Relaxed structures from a DFT study of Ge on Zr's site in HfZrO4 (P-1)

They can include metastable forms and reference structures, such as a clean host or a free molecule. Learned potentials proposed many of the starting structures, and made any amorphous part.

A periodic cell (GeHf12O48Zr11, charge -2), relaxed in DD-RSH-CAM:
72
Lattice="-6.0065 5.1987 -5.2178 -6.0416 -5.2094 -5.2139 -3.3502 0.0228 10.493" pbc="T T T"
O -8.386 -0.848 -7.05
Ge -9.935 0.251 -6.799
Hf -7.361 -2.423 -6.297
Hf -7.346 2.824 -6.293
O -9.014 1.727 -5.969
O -6.257 -3.975 -5.169
O -11.054 -1.454 -5.113
O -6.236 1.239 -5.082
O -11.502 1.392 -4.889
O -8.116 -1.743 -4.419
O -8.117 3.506 -4.442
Hf -9.859 -2.816 -4.1
Hf -9.818 2.356 -4.119
Zr -6.913 -0.258 -3.665
Zr -12.031 -0.23 -3.682
O -8.605 0.873 -3.359
O -5.514 3.692 -2.809
O -6.021 -3.734 -2.66
O -5.295 -1.333 -2.721
O -10.455 -1.346 -2.636
O -10.889 1.313 -2.39
O -5.799 1.264 -2.444
O -12.804 -0.914 -1.798
O -7.643 -0.933 -1.807
O -2.519 -0.889 -1.831
O -7.679 4.313 -1.79
Zr -14.504 0.216 -1.492
Zr -9.329 0.202 -1.472
Zr -4.242 0.197 -1.493
Hf -6.434 -2.469 -1.08
Hf -6.447 2.841 -1.064
O -8.202 -3.501 -0.758
O -3.057 1.737 -0.794
O -8.143 1.694 -0.739
O -10.051 -1.27 -0.066
O -4.9 -1.298 -0.116
O -5.351 1.197 0.145
O -10.462 1.274 0.177
O -12.372 -1.697 0.846
O -7.267 -1.669 0.788
O -7.325 3.576 0.787
Hf -8.924 -2.821 1.122
Hf -8.912 2.4 1.125
Zr -6.041 -0.247 1.526
Zr -11.132 -0.22 1.554
Zr -0.889 -0.217 1.553
O -2.661 0.831 1.826
O -7.759 -4.299 1.878
O -7.716 0.913 1.872
O -12.799 0.951 1.881
O -4.492 -1.364 2.503
O -9.524 -1.345 2.517
O -9.597 3.879 2.511
O -10.075 -3.847 2.763
O -10.012 1.363 2.791
O -4.937 1.355 2.771
O -6.783 -0.908 3.429
Zr -8.471 0.219 3.742
Zr -3.349 0.221 3.711
Hf -5.59 -2.397 4.172
Hf -5.572 2.825 4.176
O -7.287 -3.511 4.491
O -7.274 1.704 4.475
O -4.05 -1.267 5.113
O -9.118 3.935 5.116
O -9.151 -1.28 5.16
O -4.469 1.279 5.377
O -6.352 -1.693 6.041
Hf -8.079 -2.828 6.37
Hf -8.053 2.377 6.368
Zr -5.161 -0.213 6.771
O -6.836 0.913 7.103

A periodic cell (GeHf12O48Zr11, charge +1, net moment 1 μB), relaxed in DD-RSH-CAM:
72
Lattice="-6.0065 5.1987 -5.2178 -6.0416 -5.2094 -5.2139 -3.3502 0.0228 10.493" pbc="T T T"
O -8.661 -0.93 -7.076
Ge -10.266 -0.045 -7.034
Hf -7.388 -2.384 -6.295
O -9.207 1.463 -6.041
O -10.955 -0.98 -5.541
O -6.252 1.268 -5.104
O -6.256 -3.926 -5.01
O -11.515 1.524 -4.81
O -8.134 -1.692 -4.453
O -8.137 3.47 -4.513
Hf -9.792 -2.825 -4.088
Hf -9.872 2.41 -4.008
Zr -6.929 -0.236 -3.678
Zr -12.051 -0.129 -3.705
O -8.617 0.913 -3.402
O -10.51 -1.327 -2.785
O -5.271 3.872 -2.785
O -5.379 -1.412 -2.709
O -5.774 1.347 -2.477
O -10.881 1.352 -2.363
O -5.66 -4.02 -2.277
O -7.682 4.251 -1.891
O -2.577 -0.993 -1.848
O -12.806 -0.884 -1.816
O -7.673 -0.918 -1.834
Zr -9.322 0.22 -1.476
Zr -4.23 0.227 -1.5
Zr -14.469 0.25 -1.452
Hf -6.444 2.857 -1.081
Hf -6.441 -2.422 -1.008
O -8.162 -3.522 -0.718
O -8.136 1.713 -0.741
O -3.014 1.674 -0.75
O -10.058 -1.263 -0.123
O -4.905 -1.207 -0.089
O -10.45 1.291 0.207
O -5.338 1.369 0.156
O -12.359 -1.693 0.798
O -7.298 -1.604 0.78
O -7.169 3.554 0.763
Hf -8.943 -2.797 1.128
Hf -8.883 2.413 1.118
Zr -0.939 -0.255 1.498
Zr -11.143 -0.208 1.533
Zr -6.053 -0.185 1.549
O -7.76 -4.253 1.912
O -12.889 0.832 1.927
O -2.561 0.938 1.872
O -7.71 0.953 1.896
O -9.659 -1.323 2.537
O -4.484 -1.318 2.535
O -9.571 3.87 2.542
O -10.063 -3.856 2.83
O -10.042 1.352 2.796
O -4.875 1.352 2.78
O -6.8 -0.91 3.412
Zr -8.475 0.223 3.757
Zr -3.336 0.24 3.751
Hf -5.579 2.851 4.132
Hf -5.588 -2.368 4.199
Hf -10.628 2.854 4.156
O -7.27 -3.504 4.544
O -7.266 1.701 4.486
O -4.016 -1.25 5.146
O -9.152 3.943 5.124
O -9.157 -1.26 5.156
O -4.451 1.287 5.397
O -6.337 -1.699 6.061
Hf -7.989 2.369 6.336
Hf -8.03 -2.817 6.406
Zr -5.127 -0.206 6.794
O -6.815 0.907 7.117
